Relaxed structures: P-3m1 SnS2(0001) on R-3m Bi2GeTe4(0001)

4 cells of SnS2(0001) on 3 of Bi2GeTe4(0001), with [2-1-10] along [10-10]; the film is strained by +2.4% and +2.4% in the plane and −2.1% along its normal. The learned potential PET-MAD placed the film on the substrate, for up to three pairs of terminations. DFT then relaxed up to 6 Å on each side of the interface, with the rest of the substrate held and the rest of the film rigid, and the same atoms of each slab alone.

The interface (12 Bi, 6 Ge, 32 S, 16 Sn and 24 Te atoms), relaxed in r2SCAN+rVV10:
90
Lattice="0 7.5043 0 -6.4989 -3.7521 0 0 0 64" pbc="T T F"
Te -4.33 -2.5 7.674
Te -6.496 1.252 7.674
Te -2.163 1.252 7.674
Bi -4.327 0.001 9.417
Bi -6.493 3.754 9.417
Bi -2.161 3.754 9.417
Te -6.497 -1.249 11.525
Te -2.164 -1.249 11.525
Te -4.331 2.503 11.525
Ge -4.333 -2.501 13.162
Ge -2.166 1.251 13.162
Ge 0 5.003 13.162
Te -4.333 0 14.809
Te 0 0 14.809
Te -2.166 3.752 14.809
Bi -2.166 -1.251 16.901
Bi -4.333 2.501 16.901
Bi 0 2.501 16.901
Te -4.333 -2.501 18.647
Te -2.166 1.251 18.647
Te 0 5.003 18.647
Te -4.333 0 21.768
Te 0 0 21.768
Te -2.166 3.752 21.768
Bi -2.166 -1.251 23.514
Bi -4.333 2.501 23.514
Bi 0 2.501 23.514
Te -4.333 -2.501 25.607
Te -2.166 1.251 25.607
Te 0 5.003 25.607
Ge -4.333 0 27.254
Ge 0 0 27.254
Ge -2.166 3.752 27.254
Te -2.155 -1.243 28.893
Te -4.333 2.487 28.893
Te -0.018 2.512 28.889
Bi -4.34 -2.497 30.961
Bi -2.171 1.249 31
Bi -0.001 5.005 30.994
Te -6.471 -3.736 32.718
Te -4.333 -0.034 32.721
Te -2.209 3.776 32.703
S -4.556 -2.367 36.051
S -1.339 -0.499 36.065
S -4.56 1.411 36.065
S -1.284 3.242 36.079
Sn -5.638 -0.491 37.504
Sn -2.395 1.384 37.513
Sn -5.646 3.265 37.495
Sn -2.395 5.134 37.501
S -3.489 -0.49 38.936
S -0.223 1.371 38.933
S -3.473 3.267 38.932
S -0.228 5.14 38.928
S -4.567 -2.368 41.892
S -1.318 -0.492 41.892
S -4.567 1.384 41.892
S -1.318 3.26 41.892
Sn -5.652 -0.492 43.324
Sn -2.402 1.384 43.324
Sn -5.652 3.26 43.324
Sn -2.402 5.136 43.324
S -3.486 -0.491 44.755
S -0.236 1.385 44.755
S -3.486 3.261 44.755
S -0.236 5.137 44.755
S -4.567 -2.368 47.697
S -1.318 -0.492 47.697
S -4.567 1.384 47.697
S -1.318 3.26 47.697
Sn -5.652 -0.492 49.129
Sn -2.402 1.384 49.129
Sn -5.652 3.26 49.129
Sn -2.402 5.136 49.129
S -3.486 -0.491 50.561
S -0.236 1.385 50.561
S -3.486 3.261 50.561
S -0.236 5.137 50.561
S -4.57 -2.365 53.512
S -1.321 -0.489 53.512
S -4.57 1.387 53.512
S -1.321 3.263 53.512
Sn -5.653 -0.489 54.945
Sn -2.403 1.387 54.945
Sn -5.653 3.263 54.945
Sn -2.403 5.139 54.945
S -3.487 -0.489 56.376
S -0.237 1.387 56.376
S -3.487 3.263 56.376
S -0.237 5.139 56.376

The strained slab of P-3m1 SnS2(0001) alone (32 S and 16 Sn atoms), relaxed in r2SCAN+rVV10:
48
Lattice="0 7.5043 0 -6.4989 -3.7521 0 0 0 33.6" pbc="T T F"
S -4.577 -2.363 6.651
S -1.329 -0.485 6.651
S -4.579 1.392 6.651
S -1.329 3.266 6.651
Sn -5.66 -0.486 8.083
Sn -2.41 1.391 8.084
Sn -5.66 3.267 8.085
Sn -2.41 5.142 8.083
S -3.494 -0.487 9.516
S -0.245 1.391 9.517
S -3.493 3.266 9.517
S -0.244 5.14 9.517
S -4.578 -2.366 12.465
S -1.328 -0.49 12.465
S -4.578 1.386 12.465
S -1.328 3.262 12.465
Sn -5.662 -0.49 13.897
Sn -2.413 1.386 13.897
Sn -5.662 3.262 13.897
Sn -2.413 5.138 13.897
S -3.496 -0.49 15.329
S -0.247 1.386 15.329
S -3.496 3.263 15.329
S -0.247 5.139 15.329
S -4.578 -2.366 18.27
S -1.328 -0.49 18.27
S -4.578 1.386 18.27
S -1.328 3.262 18.27
Sn -5.662 -0.49 19.703
Sn -2.413 1.386 19.703
Sn -5.662 3.262 19.703
Sn -2.413 5.138 19.703
S -3.496 -0.49 21.134
S -0.247 1.386 21.134
S -3.496 3.263 21.134
S -0.247 5.139 21.134
S -4.581 -2.363 24.085
S -1.331 -0.487 24.085
S -4.581 1.389 24.085
S -1.331 3.265 24.085
Sn -5.663 -0.487 25.518
Sn -2.414 1.389 25.518
Sn -5.663 3.265 25.518
Sn -2.414 5.141 25.518
S -3.498 -0.487 26.949
S -0.248 1.389 26.949
S -3.498 3.265 26.949
S -0.248 5.141 26.949
